Relaxed structures: Sr(001) on Mo2C(111) (ζ-Fe2N structure)

The metal film is strained to fit the substrate, and the learned potential PET-MAD placed it. DFT then relaxed the substrate's upper half and the film's two nearest planes, with the rest of the film rigid.

The strained film alone (32 Sr atoms), relaxed in r2SCAN+rVV10:
32
Lattice="-10.1912 6.9775 0 -10.868 -6.9775 0 0 0 30.6915" pbc="T T F"
Sr -10.885 -0.581 16.04
Sr -11.94 3.812 16.005
Sr -7.961 4.627 16.03
Sr -9.768 -4.832 16.064
Sr -14.834 -1.557 16.053
Sr -6.885 0.313 16.051
Sr -2.84 1.092 16.059
Sr -15.924 2.921 16.055
Sr -12.299 -3.209 19.031
Sr -8.298 -2.3 19.031
Sr -4.294 -1.465 19.035
Sr -17.383 0.285 18.997
Sr -13.405 1.158 19.02
Sr -9.433 2.046 19.01
Sr -5.439 2.876 19.035
Sr -10.493 6.4 19.047
Sr -9.751 -4.945 22.057
Sr -14.847 -1.457 22.057
Sr -10.856 -0.584 22.057
Sr -6.865 0.288 22.057
Sr -2.874 1.16 22.057
Sr -15.951 2.904 22.057
Sr -11.961 3.777 22.057
Sr -7.97 4.649 22.057
Sr -12.299 -3.201 25.09
Sr -8.308 -2.329 25.09
Sr -4.317 -1.457 25.09
Sr -17.395 0.288 25.09
Sr -13.404 1.16 25.09
Sr -9.413 2.032 25.09
Sr -5.422 2.904 25.09
Sr -10.518 6.393 25.09

The substrate's slab alone (36 C and 72 Mo atoms), relaxed in r2SCAN+rVV10:
108
Lattice="-10.1912 6.9775 0 -10.868 -6.9775 0 0 0 30.6915" pbc="T T F"
Mo -18.311 0.836 5.5
Mo -11.291 0.836 5.5
Mo -4.271 0.836 5.5
C -13.7 -4.876 6.064
C -15.313 -1.649 6.086
C -8.293 -1.649 6.086
Mo -15.505 0.463 6.064
Mo -8.486 0.463 6.064
Mo -1.466 0.463 6.064
C -16.871 2.102 6.064
C -9.851 2.102 6.064
C -11.465 5.328 6.086
Mo -13.281 -1.49 6.278
Mo -6.261 -1.49 6.278
Mo -9.433 5.487 6.278
Mo -17.339 -1.716 6.608
Mo -10.319 -1.716 6.608
Mo -3.3 -1.716 6.608
C -10.26 -3.76 6.891
Mo -15.2 -3.595 6.91
Mo -8.18 -3.595 6.91
C -13.432 3.217 6.891
C -6.412 3.217 6.891
Mo -11.352 3.382 6.91
C -18.816 -0.235 7.039
C -11.796 -0.235 7.039
C -4.777 -0.235 7.039
Mo -12.305 -3.834 7.264
Mo -15.476 3.144 7.264
Mo -8.456 3.144 7.264
Mo -10.14 -5.774 7.472
Mo -13.312 1.203 7.472
Mo -6.292 1.203 7.472
Mo -17.332 0.91 8.03
Mo -10.313 0.91 8.03
Mo -3.293 0.91 8.03
Mo -15.2 -0.946 8.271
Mo -8.18 -0.946 8.271
Mo -11.351 6.031 8.271
Mo -12.301 -1.238 8.809
Mo -5.282 -1.238 8.809
Mo -8.453 5.739 8.809
Mo -10.09 -3.169 9.06
Mo -13.262 3.809 9.06
Mo -6.242 3.809 9.06
C -10.583 -6.785 9.286
C -12.168 -3.296 9.286
C -5.149 -3.296 9.286
C -13.754 0.193 9.286
C -6.734 0.193 9.286
C -8.32 3.682 9.286
Mo -14.247 -3.429 9.51
Mo -7.227 -3.429 9.51
Mo -10.399 3.549 9.51
Mo -11.98 -5.312 9.885
Mo -15.151 1.665 9.885
Mo -8.131 1.665 9.885
C -15.7 -2.022 10.085
C -8.68 -2.022 10.085
C -17.248 1.529 10.08
C -10.228 1.529 10.08
C -3.208 1.529 10.08
C -11.852 4.955 10.085
Mo -9.148 -5.609 10.325
Mo -12.319 1.368 10.325
Mo -5.3 1.368 10.325
Mo -17.116 -0.535 10.541
Mo -10.096 -0.535 10.541
Mo -3.076 -0.535 10.541
Mo -14.241 -0.851 11.072
Mo -7.221 -0.851 11.072
Mo -10.393 6.127 11.072
Mo -12.102 -2.686 11.32
Mo -5.082 -2.686 11.32
Mo -8.254 4.292 11.32
Mo -16.125 -2.995 11.905
Mo -9.105 -2.995 11.905
Mo -12.277 3.983 11.905
Mo -17.125 2.05 12.104
Mo -10.106 2.05 12.104
Mo -3.086 2.05 12.104
C -17.64 -1.544 12.305
C -10.621 -1.544 12.305
C -3.601 -1.544 12.305
Mo -11.062 -5.164 12.452
C -8.979 -5.006 12.481
Mo -14.233 1.814 12.452
Mo -7.213 1.814 12.452
C -12.15 1.971 12.481
C -5.13 1.971 12.481
Mo -19.119 -0.074 12.751
Mo -12.099 -0.074 12.751
Mo -5.079 -0.074 12.751
Mo -16.155 -0.296 13.077
Mo -9.135 -0.296 13.077
Mo -2.116 -0.296 13.077
C -12.555 -3.866 13.289
Mo -13.936 -2.245 13.29
Mo -6.916 -2.245 13.29
C -14.127 -0.138 13.263
C -7.107 -0.138 13.263
C -15.726 3.112 13.289
C -8.706 3.112 13.289
Mo -10.088 4.732 13.29
C -10.278 6.84 13.263
Mo -11.117 -2.603 13.858
Mo -4.097 -2.603 13.858
Mo -7.269 4.374 13.858

The strained film alone (32 Sr atoms), relaxed in r2SCAN+rVV10:
32
Lattice="-10.1912 6.9775 0 -10.868 -6.9775 0 0 0 30.6915" pbc="T T F"
Sr -9.762 -4.422 15.899
Sr -5.772 -3.55 15.899
Sr -14.858 -0.933 15.899
Sr -10.867 -0.061 15.899
Sr -6.876 0.811 15.899
Sr -2.885 1.683 15.899
Sr -11.972 4.3 15.899
Sr -7.981 5.172 15.899
Sr -12.306 -2.679 18.89
Sr -8.315 -1.806 18.89
Sr -4.324 -0.934 18.89
Sr -0.333 -0.062 18.89
Sr -17.401 0.81 18.89
Sr -13.41 1.682 18.89
Sr -9.419 2.554 18.89
Sr -5.428 3.427 18.89
Sr -9.762 -4.416 21.948
Sr -5.771 -3.543 21.948
Sr -14.857 -0.927 21.948
Sr -10.867 -0.055 21.948
Sr -6.876 0.818 21.948
Sr -2.885 1.69 21.948
Sr -11.971 4.306 21.948
Sr -7.98 5.178 21.948
Sr -12.31 -2.671 24.98
Sr -8.319 -1.799 24.98
Sr -4.328 -0.927 24.98
Sr -0.337 -0.055 24.98
Sr -17.405 0.818 24.98
Sr -13.414 1.69 24.98
Sr -9.423 2.562 24.98
Sr -5.433 3.434 24.98
